Relaxed structures from a DFT study of these cases:
- HfCl4 adsorbed on a full inhibitor layer of benzotriazole (bound by benzotriazole → C6H5N3*; 1.9 per nm²) on bare Ru(0001)
- the reaction HfCl4 → HfCl3* + Cl* at a full inhibitor layer of benzotriazole (bound by benzotriazole → C6H5N3*; 1.9 per nm²) on bare Ru(0001)
- HfCl4 adsorbed on a full inhibitor layer of benzotriazole (bound by benzotriazole → C6H5N3*; 1.9 per nm²), less one molecule per cell, on bare Ru(0001)
- the reaction HfCl4 → HfCl3* + Cl* at a full inhibitor layer of benzotriazole (bound by benzotriazole → C6H5N3*; 1.9 per nm²), less one molecule per cell, on bare Ru(0001)

They can include metastable forms and reference structures, such as a clean host or a free molecule. Learned potentials proposed many of the starting structures, and made any amorphous part.

A slab (C12Cl4H10HfN6Ru100), relaxed in r2SCAN+rVV10 with the first 50 atoms held:
133
Lattice="13.485 0 0 -6.7425 11.6784 0 0 0 25" pbc="T T F"
Ru 0 1.557 6
Ru 2.697 1.557 6
Ru 5.394 1.557 6
Ru 8.091 1.557 6
Ru 10.788 1.557 6
Ru -1.349 3.893 6
Ru 1.348 3.893 6
Ru 4.045 3.893 6
Ru 6.742 3.893 6
Ru 9.439 3.893 6
Ru -2.697 6.229 6
Ru 0 6.229 6
Ru 2.697 6.229 6
Ru 5.394 6.229 6
Ru 8.091 6.229 6
Ru -4.046 8.564 6
Ru -1.349 8.564 6
Ru 1.348 8.564 6
Ru 4.045 8.564 6
Ru 6.742 8.564 6
Ru -5.394 10.9 6
Ru -2.697 10.9 6
Ru 0 10.9 6
Ru 2.697 10.9 6
Ru 5.394 10.9 6
Ru 1.348 0.779 8.126
Ru 4.045 0.779 8.126
Ru 6.742 0.779 8.126
Ru 9.439 0.779 8.126
Ru 12.136 0.779 8.126
Ru 0 3.114 8.126
Ru 2.697 3.114 8.126
Ru 5.394 3.114 8.126
Ru 8.091 3.114 8.126
Ru 10.788 3.114 8.126
Ru -1.349 5.45 8.126
Ru 1.348 5.45 8.126
Ru 4.045 5.45 8.126
Ru 6.742 5.45 8.126
Ru 9.439 5.45 8.126
Ru -2.697 7.786 8.126
Ru 0 7.786 8.126
Ru 2.697 7.786 8.126
Ru 5.394 7.786 8.126
Ru 8.091 7.786 8.126
Ru -4.046 10.121 8.126
Ru -1.349 10.121 8.126
Ru 1.348 10.121 8.126
Ru 4.045 10.121 8.126
Ru 6.742 10.121 8.126
Ru 10.781 1.549 10.236
Ru 0.009 1.585 10.217
Ru 5.397 1.559 10.25
Ru -1.317 3.906 10.223
Ru 4.052 3.878 10.243
Ru 6.736 3.885 10.247
Ru 9.438 3.87 10.233
Ru -2.663 6.232 10.244
Ru 2.706 6.232 10.235
Ru 8.067 6.247 10.214
Ru 1.35 8.541 10.239
Ru 4.079 8.572 10.213
Ru -5.375 10.895 10.249
Ru -0.025 10.911 10.218
Ru 2.728 10.897 10.239
Ru 2.704 1.555 10.253
Ru 8.101 1.566 10.269
Ru 1.341 3.87 10.256
Ru -0.009 6.234 10.292
Ru 5.408 6.244 10.28
Ru -4.038 8.569 10.272
Ru -1.355 8.565 10.258
Ru 6.742 8.561 10.251
Ru -2.701 10.907 10.301
Ru 5.407 10.885 10.258
Ru 9.411 5.473 12.236
Ru 9.491 0.749 12.317
Ru 1.299 0.783 12.307
Ru 6.754 0.794 12.29
Ru 12.186 0.757 12.268
Ru 2.669 3.134 12.318
Ru 5.426 3.093 12.277
Ru 10.772 3.055 12.284
Ru 4.037 5.403 12.28
Ru 1.394 5.452 12.282
Ru 6.755 5.464 12.35
Ru -2.688 7.734 12.335
Ru 2.696 7.753 12.288
Ru 8.051 7.809 12.294
Ru 6.779 10.141 12.298
Ru 1.338 10.155 12.258
Ru 4.073 0.815 12.36
Ru 0.019 3.08 12.382
Ru 8.089 3.105 12.417
Ru 0.029 7.81 12.393
Ru 5.433 7.784 12.38
Ru -4.053 10.098 12.379
Ru -1.318 10.144 12.352
Ru -1.361 5.539 12.475
Ru 4.077 10.234 12.47
N -1.354 3.911 13.604
N 4.064 8.604 13.599
N -2.443 6.442 14.082
N 3.05 11.2 14.063
N 11.091 3.405 14.343
Cl 2.717 4.704 14.266
C 9.884 5.631 14.286
C 8.575 6.243 14.293
N 3.016 8.139 14.346
C 1.883 8.958 14.349
C 1.881 10.41 14.289
C 0.584 11.051 14.26
H 7.333 0.461 14.439
C 9.934 4.183 14.35
C 8.7 3.416 14.542
C 7.349 5.5 14.488
H 8.555 7.322 14.495
C 0.629 8.218 14.538
C -0.655 10.336 14.483
Hf 2.069 0.565 14.646
C 7.446 4.072 14.594
C -0.594 8.923 14.622
Cl 4.299 1.491 14.87
H -1.886 6.59 14.921
H 3.594 11.447 14.886
H 8.823 2.428 14.971
H 6.587 3.528 14.97
H 6.512 6.005 14.959
H 0.728 7.23 14.976
H -1.479 8.437 15.001
Cl -4.184 9.915 15.004
H -1.473 10.858 14.957
Cl 0.556 1.409 16.225

A slab (C12H10N6Ru100), relaxed in r2SCAN+rVV10 with the first 50 atoms held:
128
Lattice="13.485 0 0 -6.7425 11.6784 0 0 0 22.5" pbc="T T F"
Ru 0 1.557 6
Ru 2.697 1.557 6
Ru 5.394 1.557 6
Ru 8.091 1.557 6
Ru 10.788 1.557 6
Ru -1.349 3.893 6
Ru 1.348 3.893 6
Ru 4.045 3.893 6
Ru 6.742 3.893 6
Ru 9.439 3.893 6
Ru -2.697 6.229 6
Ru 0 6.229 6
Ru 2.697 6.229 6
Ru 5.394 6.229 6
Ru 8.091 6.229 6
Ru -4.046 8.564 6
Ru -1.349 8.564 6
Ru 1.348 8.564 6
Ru 4.045 8.564 6
Ru 6.742 8.564 6
Ru -5.394 10.9 6
Ru -2.697 10.9 6
Ru 0 10.9 6
Ru 2.697 10.9 6
Ru 5.394 10.9 6
Ru 1.348 0.779 8.126
Ru 4.045 0.779 8.126
Ru 6.742 0.779 8.126
Ru 9.439 0.779 8.126
Ru 12.136 0.779 8.126
Ru 0 3.114 8.126
Ru 2.697 3.114 8.126
Ru 5.394 3.114 8.126
Ru 8.091 3.114 8.126
Ru 10.788 3.114 8.126
Ru -1.349 5.45 8.126
Ru 1.348 5.45 8.126
Ru 4.045 5.45 8.126
Ru 6.742 5.45 8.126
Ru 9.439 5.45 8.126
Ru -2.697 7.786 8.126
Ru 0 7.786 8.126
Ru 2.697 7.786 8.126
Ru 5.394 7.786 8.126
Ru 8.091 7.786 8.126
Ru -4.046 10.121 8.126
Ru -1.349 10.121 8.126
Ru 1.348 10.121 8.126
Ru 4.045 10.121 8.126
Ru 6.742 10.121 8.126
Ru 5.398 1.556 10.239
Ru 10.796 1.56 10.233
Ru -1.315 3.903 10.216
Ru 6.732 3.891 10.245
Ru 9.438 3.869 10.239
Ru -2.667 6.233 10.244
Ru 2.706 6.208 10.249
Ru 8.063 6.247 10.21
Ru 1.348 8.525 10.219
Ru 4.076 8.571 10.217
Ru -0.035 10.924 10.23
Ru 2.742 10.915 10.222
Ru 0.026 1.58 10.271
Ru 2.7 1.563 10.255
Ru 8.075 1.566 10.276
Ru 1.347 3.875 10.267
Ru 4.048 3.885 10.251
Ru -0.004 6.222 10.264
Ru 5.397 6.253 10.275
Ru -4.048 8.578 10.261
Ru -1.359 8.572 10.256
Ru 6.733 8.561 10.269
Ru -5.385 10.906 10.256
Ru -2.701 10.906 10.252
Ru 5.404 10.888 10.265
Ru 9.406 5.48 12.243
Ru 1.36 10.128 12.188
Ru 1.365 0.784 12.313
Ru 4.04 0.795 12.294
Ru 9.481 0.777 12.288
Ru 12.196 0.76 12.281
Ru 2.695 3.127 12.316
Ru 5.379 3.082 12.296
Ru 10.782 3.067 12.29
Ru 1.404 5.444 12.295
Ru 4.04 5.38 12.29
Ru 2.657 7.732 12.3
Ru -2.695 7.764 12.336
Ru 0.024 7.821 12.343
Ru 8.063 7.829 12.315
Ru -4.058 10.125 12.303
Ru 6.812 10.147 12.305
Ru 6.787 0.744 12.389
Ru 0.066 3.081 12.41
Ru 8.086 3.126 12.412
Ru 6.732 5.469 12.359
Ru 5.369 7.809 12.405
Ru -1.359 10.152 12.402
Ru -1.352 5.566 12.464
Ru 4.039 10.247 12.47
N -1.348 3.932 13.583
N 3.902 8.649 13.625
N 3.024 11.301 14.023
N -2.417 6.498 14.069
C 1.774 10.643 14.245
N 11.098 3.447 14.344
C 9.947 4.24 14.346
C 9.907 5.69 14.285
C 8.594 6.303 14.281
N 2.786 8.299 14.34
C 1.689 9.21 14.311
C 0.377 8.548 14.427
C 0.566 11.498 14.383
C 8.709 3.477 14.533
C 7.365 5.562 14.484
H 8.578 7.387 14.477
C -0.794 9.403 14.548
C -0.708 10.815 14.54
C 7.457 4.135 14.596
H 3.537 11.603 14.848
H -1.878 6.712 14.906
H -1.704 8.962 14.935
H 7.448 0.731 14.965
H 8.83 2.487 14.958
H 6.596 3.591 14.969
H 6.533 6.072 14.958
H 0.388 7.62 14.997
H -1.535 11.38 14.953

A slab (C12Cl4H10HfN6Ru100), relaxed in r2SCAN+rVV10 with the first 50 atoms held:
133
Lattice="13.485 0 0 -6.7425 11.6784 0 0 0 25" pbc="T T F"
Ru 0 1.557 6
Ru 2.697 1.557 6
Ru 5.394 1.557 6
Ru 8.091 1.557 6
Ru 10.788 1.557 6
Ru -1.349 3.893 6
Ru 1.348 3.893 6
Ru 4.045 3.893 6
Ru 6.742 3.893 6
Ru 9.439 3.893 6
Ru -2.697 6.229 6
Ru 0 6.229 6
Ru 2.697 6.229 6
Ru 5.394 6.229 6
Ru 8.091 6.229 6
Ru -4.046 8.564 6
Ru -1.349 8.564 6
Ru 1.348 8.564 6
Ru 4.045 8.564 6
Ru 6.742 8.564 6
Ru -5.394 10.9 6
Ru -2.697 10.9 6
Ru 0 10.9 6
Ru 2.697 10.9 6
Ru 5.394 10.9 6
Ru 1.348 0.779 8.126
Ru 4.045 0.779 8.126
Ru 6.742 0.779 8.126
Ru 9.439 0.779 8.126
Ru 12.136 0.779 8.126
Ru 0 3.114 8.126
Ru 2.697 3.114 8.126
Ru 5.394 3.114 8.126
Ru 8.091 3.114 8.126
Ru 10.788 3.114 8.126
Ru -1.349 5.45 8.126
Ru 1.348 5.45 8.126
Ru 4.045 5.45 8.126
Ru 6.742 5.45 8.126
Ru 9.439 5.45 8.126
Ru -2.697 7.786 8.126
Ru 0 7.786 8.126
Ru 2.697 7.786 8.126
Ru 5.394 7.786 8.126
Ru 8.091 7.786 8.126
Ru -4.046 10.121 8.126
Ru -1.349 10.121 8.126
Ru 1.348 10.121 8.126
Ru 4.045 10.121 8.126
Ru 6.742 10.121 8.126
Ru 0.027 1.566 10.24
Ru 5.396 1.553 10.228
Ru 10.798 1.56 10.225
Ru -1.342 3.912 10.198
Ru 4.046 3.896 10.249
Ru 9.427 3.883 10.229
Ru -2.664 6.239 10.233
Ru 8.068 6.245 10.216
Ru 1.347 8.525 10.213
Ru 4.079 8.571 10.216
Ru -0.033 10.924 10.224
Ru 2.737 10.914 10.219
Ru 2.698 1.567 10.273
Ru 8.073 1.565 10.276
Ru 1.349 3.882 10.288
Ru 6.736 3.888 10.251
Ru 0.003 6.212 10.299
Ru 2.708 6.203 10.259
Ru 5.399 6.248 10.284
Ru -4.042 8.575 10.263
Ru -1.352 8.568 10.266
Ru 6.736 8.551 10.283
Ru -5.378 10.896 10.256
Ru -2.699 10.906 10.262
Ru 5.398 10.889 10.257
Ru 9.433 5.474 12.238
Ru 1.361 10.127 12.187
Ru 1.357 0.752 12.313
Ru 4.058 0.762 12.286
Ru 9.48 0.786 12.27
Ru 12.187 0.787 12.279
Ru -0.06 3.142 12.339
Ru 5.419 3.1 12.274
Ru 10.796 3.1 12.251
Ru 4.085 5.411 12.294
Ru -2.678 7.748 12.343
Ru 0.023 7.843 12.336
Ru 2.676 7.758 12.286
Ru 8.082 7.812 12.315
Ru -4.021 10.089 12.294
Ru 6.805 10.132 12.307
Ru 6.791 0.742 12.391
Ru 2.767 3.079 12.377
Ru 8.097 3.119 12.415
Ru 1.41 5.474 12.378
Ru 6.749 5.458 12.366
Ru 5.383 7.798 12.404
Ru -1.351 10.143 12.403
Ru 4.012 10.25 12.433
Ru -1.297 5.494 12.516
N 3.893 8.685 13.618
N -1.031 4.06 14.024
N 3.047 11.337 14.009
N -2.381 6.483 14.055
C 1.786 10.709 14.244
N 11.235 3.427 14.293
C 10.087 4.178 14.346
C 9.976 5.633 14.281
C 8.646 6.202 14.294
N 2.77 8.361 14.32
C 1.68 9.282 14.307
Cl 6.75 11.641 14.278
C 0.356 8.64 14.416
C 0.592 11.585 14.391
C 8.861 3.38 14.506
C 7.438 5.425 14.483
H 8.595 7.283 14.494
C -0.804 9.512 14.54
C -0.692 10.924 14.541
C 7.588 3.993 14.581
Hf 0.9 3.407 14.715
Cl 3.268 2.506 14.758
H 3.578 11.639 14.824
H 9.013 2.391 14.919
Cl 1.715 5.63 14.931
H -1.817 6.681 14.88
H -1.711 9.082 14.947
H 7.487 0.809 14.984
H 6.756 3.422 14.978
H 6.608 5.896 14.998
H 0.343 7.719 14.993
H -1.511 11.501 14.954
Cl 0.118 2.484 16.74
